Relaxed surfaces of Ba3AuO4 (Pmma)

Miller indices refer to the conventional cell with roughly a = 11.3 Å, b = 9.3 Å, c = 5.8 Å. A slab's termination, or an adsorbate's site, needn't be the most stable one. Unless it was free, the lattice is the bulk crystal's, which may come from another functional.

A (100) slab (4 Au, 12 Ba and 16 O atoms), relaxed in r2SCAN+rVV10 with the first 16 atoms held:
32
Lattice="5.7773 0 0 0 9.2338 0 0 0 25.5506" pbc="T T F"
Au 0 0 10.728
Ba 2.889 1.904 10.728
O 0 2.037 10.728
Ba 0 4.617 10.728
O 2.889 4.617 10.728
O 0 7.197 10.728
Ba 2.889 7.329 10.728
O 1.532 0 11.996
Au 3.524 0 13.555
Ba 0.356 1.908 13.555
O 3.423 2.05 13.555
O 0.34 4.617 13.555
Ba 3.1 4.617 13.555
O 3.423 7.184 13.555
Ba 0.356 7.325 13.555
O 1.532 0 15.115
Au 2.28 0 7.821
O 2.338 2.044 7.924
O 2.338 7.19 7.924
Ba 5.448 2.004 7.98
Ba 5.448 7.23 7.98
Ba 2.662 4.617 8.076
O 5.326 4.617 8.146
O 4.332 0 9.302
O 2.758 4.617 16.039
O 5.73 2.046 16.23
O 5.73 7.188 16.23
Au 5.691 0 16.322
Ba 0.127 4.617 16.254
Ba 2.911 1.933 16.416
Ba 2.911 7.301 16.416
O 4.062 0 17.46

A (001) slab (8 Au, 24 Ba and 32 O atoms), relaxed in r2SCAN+rVV10:
64
Lattice="9.2338 0 0 0 11.3101 0 0 0 27.3546" pbc="T T F"
Ba 2.128 5.529 7.994
Ba 7.106 5.529 7.994
Au 0 3.012 8.308
Ba 4.617 2.707 8.426
O 2.021 3.08 8.372
O 7.213 3.08 8.372
O 4.617 5.161 8.376
O 0 6.824 8.918
O 0 9.854 9.445
Ba 1.933 8.586 10.425
Ba 7.301 8.586 10.425
Au 0 5.694 10.585
O 2.031 5.695 10.62
O 7.203 5.695 10.62
Au 0 11.27 10.811
Ba 4.617 5.793 10.916
O 4.617 8.533 10.868
O 2.045 11.297 10.935
O 7.189 11.297 10.935
O 4.617 2.727 10.986
Ba 4.617 11.217 11.045
Ba 1.871 2.785 11.082
Ba 7.362 2.785 11.082
O 0 4.483 12.171
O 0 1.333 12.285
Au 0 8.52 13.069
O 2.042 8.509 13.178
O 7.192 8.509 13.178
Ba 4.617 8.491 13.51
Ba 1.845 5.683 13.649
Ba 7.389 5.683 13.649
O 4.617 11.281 13.64
Ba 1.845 0.028 13.706
Ba 7.389 0.028 13.706
O 4.617 5.626 13.714
Ba 4.617 2.836 13.845
O 2.042 2.853 14.176
O 7.192 2.853 14.176
Au 0 2.865 14.286
O 0 6.988 15.07
O 0 10.138 15.183
Ba 4.617 5.562 16.31
Ba 1.871 8.44 16.272
Ba 7.362 8.44 16.272
Ba 4.617 0.138 16.438
O 2.045 5.642 16.42
O 7.189 5.642 16.42
O 4.617 8.382 16.369
O 4.617 2.878 16.486
Au 0 5.615 16.543
O 2.031 0.04 16.734
O 7.203 0.04 16.734
Au 0 0.039 16.769
Ba 1.933 2.931 16.929
Ba 7.301 2.931 16.929
O 0 4.199 17.91
O 0 1.169 18.437
Ba 4.617 8.362 18.929
Au 0 8.668 19.047
O 2.021 8.735 18.983
O 7.213 8.735 18.983
O 4.617 10.816 18.979
Ba 2.128 11.184 19.361
Ba 7.106 11.184 19.361

A (010) slab (8 Au, 24 Ba and 32 O atoms), relaxed in r2SCAN+rVV10 with the first 24 atoms held:
64
Lattice="5.7773 0 0 0 11.3101 0 0 0 31.7009" pbc="T T F"
Ba 0 0 14.567
O 2.889 0 14.567
Ba 2.678 2.828 14.567
O 5.437 2.828 14.567
Ba 0 5.655 14.567
O 2.889 5.655 14.567
O 0.34 8.483 14.567
Ba 3.1 8.483 14.567
O 0 0 17.147
O 2.355 2.828 17.134
O 0 5.655 17.147
O 3.423 8.483 17.134
Ba 2.889 0 17.28
Ba 5.422 2.828 17.276
Ba 2.889 5.655 17.28
Ba 0.356 8.483 17.276
Au 0 0 19.184
O 4.246 1.268 19.184
Au 2.253 2.828 19.184
O 4.246 4.387 19.184
Au 0 5.655 19.184
O 1.532 6.923 19.184
Au 3.524 8.483 19.184
O 1.532 10.042 19.184
O 0 0 7.9
O 2.312 2.828 7.926
O 0 5.655 7.9
O 3.465 8.483 7.926
Ba 2.889 0 8.036
Ba 5.439 2.828 8.025
Ba 2.889 5.655 8.036
Ba 0.339 8.483 8.025
Au 0 0 9.926
O 4.234 1.259 9.902
O 4.234 4.396 9.902
Au 0 5.655 9.926
O 1.543 6.914 9.902
O 1.543 10.051 9.902
Au 2.23 2.828 9.962
Au 3.547 8.483 9.962
Ba 2.889 0 11.856
Ba 5.419 2.828 11.86
Ba 2.889 5.655 11.856
Ba 0.358 8.483 11.86
O 0 0 11.982
O 2.361 2.828 12.018
O 0 5.655 11.982
O 3.416 8.483 12.018
Ba 2.889 0 21.074
Ba 5.456 2.828 21.064
Ba 2.889 5.655 21.074
Ba 0.321 8.483 21.064
O 0 0 21.234
O 0 5.655 21.234
O 2.4 2.828 21.251
O 3.377 8.483 21.251
O 2.889 0 23.666
O 5.454 2.828 23.654
O 2.889 5.655 23.666
O 0.324 8.483 23.654
Ba 0 0 23.757
Ba 2.814 2.828 23.773
Ba 0 5.655 23.757
Ba 2.963 8.483 23.773

A (101) slab (8 Au, 24 Ba and 32 O atoms), relaxed in r2SCAN+rVV10 with the first 25 atoms held:
64
Lattice="9.2338 0 0 0 12.7003 0 0 0 25.5991" pbc="T T F"
Au 0 2.628 11.456
O 2.037 2.628 11.456
Ba 4.617 2.628 11.456
O 7.197 2.628 11.456
Ba 1.904 8.978 11.456
O 4.617 8.978 11.456
Ba 7.329 8.978 11.456
Au 0 11.785 12.176
O 2.05 11.739 12.267
O 7.184 11.739 12.267
Ba 4.617 11.592 12.554
O 4.617 4.991 13.045
Ba 1.908 4.984 13.059
Ba 7.325 4.984 13.059
O 0 9.49 13.241
O 0 3.061 13.397
Ba 1.904 1.314 14.028
O 4.617 1.314 14.028
Ba 7.329 1.314 14.028
Au 0 7.664 14.028
O 2.037 7.664 14.028
Ba 4.617 7.664 14.028
O 7.197 7.664 14.028
O 0 12.268 14.66
O 0 5.838 14.815
O 0 5.718 7.925
Ba 1.912 7.578 8.039
Ba 7.322 7.578 8.039
O 4.617 7.738 8.319
O 0 12.194 8.421
Au 0 10.305 8.928
Ba 1.934 4.018 8.974
Ba 7.3 4.018 8.974
O 2.031 10.201 8.978
Ba 4.617 10.182 8.994
O 7.203 10.201 8.978
O 4.617 3.996 9.369
O 0 2.324 9.456
O 0 8.402 9.59
Ba 2 0.224 9.816
Ba 7.234 0.224 9.816
O 4.617 12.65 10.293
Ba 4.617 6.346 10.441
O 2.031 6.203 10.549
O 7.203 6.203 10.549
Au 0 6.137 10.638
Ba 1.884 10.288 15.144
Ba 7.35 10.288 15.144
Ba 4.617 3.774 15.352
O 4.617 10.32 15.448
O 2.074 3.659 15.668
O 7.16 3.659 15.668
Au 0 3.512 15.907
Ba 4.617 0.036 16.385
O 4.617 6.538 16.36
Ba 1.972 6.221 16.54
Ba 7.262 6.221 16.54
O 2.026 12.68 16.476
O 7.207 12.68 16.476
Au 0 0.076 16.566
O 2.026 8.729 17.337
O 7.208 8.729 17.337
Au 0 8.756 17.413
Ba 4.617 8.823 17.577
